Relaxed structures: Im-3m Na(100) on Pm-3m VTc(100)

1 cell of Na(100) on 2 of VTc(100), with [010] along [011]; the film is strained by +1.5% and +1.5% in the plane and −1.5% along its normal. The learned potential PET-MAD placed the film on the substrate, for up to three pairs of terminations. DFT then relaxed up to 6 Å on each side of the interface, with the rest of the substrate held and the rest of the film rigid, and the same atoms of each slab alone.

The interface (Na6Tc8V8), relaxed in r2SCAN+rVV10:
22
Lattice="3.0031 3.0031 0 -3.0031 3.0031 0 0 0 35.84" pbc="T T F"
V -2.999 3.005 7.08
V 0.004 3.005 7.08
Tc -1.502 1.503 8.355
Tc 1.501 1.503 8.355
V 0 0.002 9.948
V 0 3.005 9.948
Tc -1.501 1.502 11.387
Tc 1.502 1.502 11.387
V 0 0 12.949
V 0 3.003 12.95
Tc -1.501 1.504 14.363
Tc 1.502 1.504 14.362
V -0.002 3.002 15.971
V 3.001 3 15.972
Tc -1.49 1.523 17.243
Tc 1.509 1.522 17.243
Na 0.01 0.021 19.432
Na 0.014 3.043 19.883
Na 0.076 0.328 22.799
Na 0.075 3.335 25.018
Na 0.063 0.317 27.069
Na 0.063 3.325 29.127

The strained slab of Im-3m Na(100) alone (Na6), relaxed in r2SCAN+rVV10:
6
Lattice="3.0031 3.0031 0 -3.0031 3.0031 0 0 0 24" pbc="T T F"
Na 0.075 0.341 6.594
Na 0.074 3.344 8.704
Na 0.074 0.34 10.849
Na 0.074 3.344 13.029
Na 0.062 0.326 15.08
Na 0.062 3.333 17.138

The interface (Na6Tc8V8), relaxed in r2SCAN+rVV10:
22
Lattice="3.0031 3.0031 0 -3.0031 3.0031 0 0 0 35.84" pbc="T T F"
Tc -1.496 1.509 6.898
Tc 1.507 1.509 6.898
V -0.002 0.003 8.187
V -0.002 3.006 8.187
Tc -1.501 1.504 9.786
Tc 1.502 1.504 9.786
V -0.002 3.003 11.233
V 3.001 3.003 11.233
Tc 1.507 1.509 12.781
Tc 1.496 4.502 12.779
V 0.002 0.004 14.214
V 0 3.005 14.214
Tc -1.49 1.516 15.77
Tc 1.497 1.499 15.783
V 0.145 3.154 17.131
V -0.134 5.87 17.128
Na 1.356 1.36 19.421
Na 1.366 4.372 20.51
Na -1.59 4.41 22.957
Na 1.424 4.418 25.129
Na -1.591 4.403 27.18
Na 1.412 4.407 29.239
